Relaxed point defects in MgGa2GeN4 (I-42m)

Each is one defect in a periodic cell, named by the atoms that it adds and removes. Nearby atoms may have rearranged, and its site needn't be the most stable one. Unless it was free, the lattice is the bulk crystal's, which may come from another functional.

One interstitial Cd atom (CdGa20Ge10Mg10N40), loosely relaxed in r2SCAN:
81
Lattice="-4.5741 0 8.8146 -9.1482 4.5741 0 -6.8612 -6.8612 -4.4073" pbc="T T T"
Mg -15.977 -2.278 -4.39
N -8.073 -5.675 -3.292
N -10.208 -3.558 -3.326
Ga -9.066 -2.377 -2.28
Ga -11.423 -4.619 -2.235
Ga -6.852 -4.607 -2.221
Ga -13.693 -2.285 -2.195
N -10.275 -1.372 -1.205
N -12.586 1.384 -1.157
N -10.357 -5.772 -1.091
N -12.52 -3.437 -1.146
N -7.891 -3.397 -1.11
N -14.956 -1.261 -1.126
N -5.839 -1.196 -1.122
Mg -9.11 -4.597 0.007
Ge -11.423 -2.503 0.002
Ge -16.014 -2.295 0.031
Ge -6.864 -2.29 0
Mg -13.94 -0.007 0.028
Cd -11.435 -0.014 -0.003
Mg -8.928 0.008 -0.019
Mg -4.613 0.007 -0.026
Ge -6.848 2.307 -0.009
Ge -11.442 2.519 -0.002
N -14.965 -3.393 1.119
N -17.061 -1.212 1.137
N -7.906 -1.234 1.143
N -3.392 -1.126 1.15
N -5.804 1.207 1.087
N -7.892 3.383 1.108
N -10.329 -3.439 1.153
N -5.821 -3.326 1.164
N -12.582 -1.374 1.206
N -10.298 1.388 1.16
Ga -11.449 -4.616 2.228
Ga -18.291 -2.281 2.211
Ga -9.148 -2.292 2.203
Ga -4.573 -2.259 2.212
Ga -16.028 0.004 2.247
Ga -6.843 0.013 2.217
Ga -2.275 0.026 2.248
Ga -13.802 -2.368 2.279
Ga -9.076 2.366 2.255
Ga -11.425 0.013 2.446
N -10.22 -5.656 3.299
N -12.67 -3.561 3.318
N -17.219 -3.504 3.287
N -8.089 -3.493 3.316
N -14.818 -1.071 3.334
N -10.184 -1.099 3.35
N -5.63 -1.042 3.303
N -12.673 1.117 3.345
N -8.063 1.079 3.298
N -10.219 3.52 3.329
Ge -13.73 -4.643 4.401
Ge -9.173 -4.571 4.383
Mg -16.008 -2.327 4.415
Mg -11.447 -2.329 4.379
Mg -6.866 -2.248 4.378
Ge -13.725 -0.003 4.404
Ge -9.124 0.021 4.408
Ge -4.566 0.02 4.412
Mg -11.433 2.323 4.438
Mg -6.873 2.278 4.422
N -10.24 -3.521 5.499
N -17.252 -1.091 5.462
N -12.632 -1.079 5.472
N -8.074 -1.052 5.498
N -14.767 1.124 5.466
N -10.222 1.069 5.497
N -5.646 1.084 5.503
N -12.65 3.534 5.522
Ga -16.006 0.009 6.367
Ga -9.228 -2.227 6.542
Ga -11.445 0.009 6.569
Ga -6.869 0.025 6.571
Ga -13.722 2.321 6.604
Ga -9.169 2.266 6.611
N -5.762 -1.13 7.668
N -7.95 1.188 7.685
N -12.476 1.265 7.654

One interstitial Cd atom (CdGa20Ge10Mg10N40, charge +1, atomic moments summing to 0.7 μB), loosely relaxed in r2SCAN:
81
Lattice="-4.5741 0 8.8146 -9.1482 4.5741 0 -6.8612 -6.8612 -4.4073" pbc="T T T"
Mg -15.978 -2.273 -4.392
N -8.076 -5.666 -3.294
N -10.211 -3.546 -3.32
Ga -9.074 -2.369 -2.272
Ga -11.425 -4.617 -2.237
Ga -6.858 -4.602 -2.22
Ga -13.706 -2.292 -2.2
N -10.296 -1.366 -1.187
N -12.568 1.372 -1.159
N -10.359 -5.771 -1.095
N -12.526 -3.434 -1.147
N -7.897 -3.387 -1.109
N -14.958 -1.261 -1.129
N -5.832 -1.2 -1.121
Mg -9.109 -4.599 0.006
Ge -11.423 -2.523 0.002
Ge -16.015 -2.298 0.024
Ge -6.863 -2.288 0.001
Mg -13.947 -0.007 0.024
Cd -11.437 -0.011 -0.006
Mg -8.922 0.009 -0.013
Mg -4.611 0.014 -0.026
Ge -6.847 2.307 -0.011
Ge -11.441 2.527 -0.002
N -14.959 -3.385 1.115
N -17.058 -1.216 1.133
N -7.906 -1.237 1.146
N -3.392 -1.13 1.147
N -5.807 1.211 1.089
N -7.902 3.374 1.105
N -10.325 -3.437 1.155
N -5.819 -3.326 1.162
N -12.557 -1.367 1.195
N -10.316 1.371 1.16
Ga -11.448 -4.617 2.23
Ga -18.291 -2.282 2.208
Ga -9.141 -2.297 2.208
Ga -4.576 -2.257 2.212
Ga -16.027 0.003 2.242
Ga -6.842 0.012 2.218
Ga -2.277 0.031 2.245
Ga -13.793 -2.364 2.272
Ga -9.082 2.357 2.253
Ga -11.424 0.009 2.46
N -10.216 -5.655 3.298
N -12.665 -3.551 3.314
N -17.221 -3.504 3.284
N -8.084 -3.498 3.32
N -14.808 -1.07 3.324
N -10.183 -1.101 3.347
N -5.629 -1.043 3.303
N -12.674 1.113 3.34
N -8.07 1.071 3.294
N -10.22 3.517 3.32
Ge -13.73 -4.629 4.402
Ge -9.175 -4.572 4.384
Mg -16.008 -2.326 4.405
Mg -11.445 -2.328 4.392
Mg -6.864 -2.247 4.38
Ge -13.723 -0.005 4.404
Ge -9.123 0.018 4.414
Ge -4.566 0.022 4.411
Mg -11.433 2.324 4.437
Mg -6.878 2.272 4.419
N -10.234 -3.522 5.508
N -17.255 -1.096 5.466
N -12.639 -1.076 5.483
N -8.075 -1.056 5.506
N -14.766 1.118 5.472
N -10.22 1.069 5.498
N -5.645 1.085 5.504
N -12.652 3.533 5.52
Ga -16.01 0.008 6.35
Ga -9.224 -2.231 6.548
Ga -11.44 0.01 6.573
Ga -6.867 0.031 6.574
Ga -13.717 2.323 6.603
Ga -9.165 2.27 6.61
N -5.761 -1.134 7.67
N -7.946 1.197 7.688
N -12.477 1.262 7.655

One interstitial Cd atom (CdGa38Ge19Mg19N76, charge +2), relaxed in r2SCAN:
153
Lattice="-2.2871 11.4353 -4.4073 9.1482 0 8.8146 9.1482 4.5741 -8.8146" pbc="T T T"
Ga 6.871 13.732 -11.008
N 7.936 12.505 -9.913
Mg 9.141 9.132 -8.819
Ge 6.851 11.438 -8.821
Mg 4.569 13.728 -8.805
Mg 9.146 13.734 -8.815
N 7.924 5.776 -7.696
N 5.786 7.911 -7.694
N 10.344 7.871 -7.737
N 7.894 10.337 -7.72
N 3.355 10.36 -7.707
N 5.791 12.502 -7.705
N 10.383 12.494 -7.673
Ga 6.86 4.575 -6.594
Ga 9.128 6.83 -6.604
Ga 4.566 6.855 -6.596
Ga 11.438 8.94 -6.637
Ga 6.834 9.121 -6.602
Ga 4.571 11.429 -6.614
Ga 8.948 11.439 -6.62
Ga 6.829 13.748 -6.622
Ga 11.439 13.935 -6.626
Mg 11.442 11.434 -6.375
N 10.185 10.177 -5.579
N 12.698 12.696 -5.578
N 8.079 3.502 -5.512
N 5.642 5.641 -5.507
N 10.219 5.64 -5.514
N 12.682 8.04 -5.509
N 3.504 8.079 -5.511
N 8.084 8.078 -5.518
N 1.068 10.212 -5.521
N 5.643 10.216 -5.518
N 3.508 12.652 -5.524
N 8.041 12.681 -5.496
N 10.195 14.829 -5.493
Ge 4.572 4.594 -4.383
Ge 9.147 4.572 -4.405
Mg 11.439 6.837 -4.392
Mg 2.284 6.866 -4.399
Mg 6.863 6.857 -4.407
Ge 4.573 9.147 -4.41
Ge 9.135 9.13 -4.393
Ge 13.777 9.09 -4.4
Ge 0.002 9.153 -4.404
Mg 2.293 11.429 -4.422
Mg 6.831 11.438 -4.387
Ge 13.745 13.743 -4.382
Ge 9.094 13.778 -4.392
Cd 11.439 11.441 -3.908
N 5.641 3.513 -3.291
N 10.219 3.506 -3.291
N 8.081 5.643 -3.297
N 12.662 5.639 -3.29
N 3.503 5.657 -3.274
N 14.829 8.031 -3.291
N 1.067 8.084 -3.289
N 5.652 8.085 -3.304
N 10.232 8.081 -3.304
N -1.067 10.218 -3.291
N 3.509 10.221 -3.303
N 8.085 10.227 -3.304
N 14.793 12.646 -3.289
N 5.637 12.666 -3.291
N 12.646 14.785 -3.287
N 12.8 10.06 -3.149
N 10.066 12.804 -3.141
Ga 4.579 2.284 -2.207
Ga 2.291 4.555 -2.217
Ga 6.857 4.58 -2.205
Ga 11.414 4.602 -2.209
Ga 16.028 4.599 -2.184
Ga 13.735 6.843 -2.187
Ga -0.017 6.867 -2.218
Ga 4.595 6.869 -2.22
Ga 9.151 6.857 -2.211
Ga 6.859 9.15 -2.208
Ga 16.021 9.125 -2.192
Ga 2.281 9.174 -2.226
Ga 4.58 11.433 -2.214
Ga 11.439 9.07 -2.136
Ga 9.078 11.434 -2.137
Ga 13.785 11.431 -2.144
Ga 11.429 13.796 -2.13
N 1.22 1.199 -1.126
N 3.356 3.353 -1.106
N 7.92 3.367 -1.112
N 1.203 5.779 -1.128
N 5.794 5.808 -1.107
N 10.357 5.798 -1.109
N 14.939 5.779 -1.089
N 7.946 7.939 -1.132
N 12.515 7.883 -1.071
N 17.079 7.912 -1.096
N 3.371 7.955 -1.133
N 14.963 10.344 -1.086
N 1.222 10.371 -1.105
N 5.797 10.368 -1.119
N 10.371 10.365 -1.123
N 7.893 12.514 -1.076
N 12.502 12.501 -1.119
Ge 2.289 6.866 -0.123
Mg 0.007 0 0.006
Ge 2.295 2.247 -0.03
Ge 6.861 2.287 -0.009
Mg 4.584 4.571 -0.013
Mg 9.127 4.593 -0.007
Mg 13.716 4.598 0.042
Ge 11.428 6.837 0.029
Ge 6.896 6.866 -0.026
Ge 16.009 6.851 0.014
Mg 9.154 9.142 0.005
Mg 13.724 9.132 0.012
Mg 4.587 9.164 -0.009
Ge 6.844 11.429 0.018
Ge 11.438 11.431 0.005
N 3.363 1.21 1.105
N 5.796 3.363 1.102
N 10.325 3.396 1.121
N 3.349 5.808 1.132
N 7.928 5.804 1.114
N 12.489 5.782 1.146
N 10.362 7.923 1.119
N 5.846 7.966 1.079
N 3.387 10.419 1.08
N 7.938 10.365 1.103
N 10.371 12.501 1.107
Ga 2.286 0.001 2.201
Ga 4.603 2.264 2.175
Ga 9.137 2.294 2.214
Ga 6.894 4.552 2.191
Ga 11.413 4.583 2.234
Ga 4.788 6.863 2.183
Ga 9.146 6.863 2.217
Ga 11.436 9.141 2.206
Ga 6.893 9.171 2.218
Ga 9.156 11.427 2.194
N 5.656 1.073 3.281
N 8.082 3.505 3.308
N 12.633 3.538 3.344
N 5.681 5.618 3.315
N 10.203 5.651 3.32
N 8.077 8.08 3.309
N 5.645 10.216 3.303
Ge 4.575 0.032 4.381
Mg 6.886 2.264 4.402
Mg 11.426 2.284 4.422
Ge 9.143 4.573 4.421
Mg 6.886 6.858 4.433
N 8.082 1.065 5.536
N 10.211 3.503 5.526
N 8.076 5.633 5.536
Ga 9.149 2.283 6.618
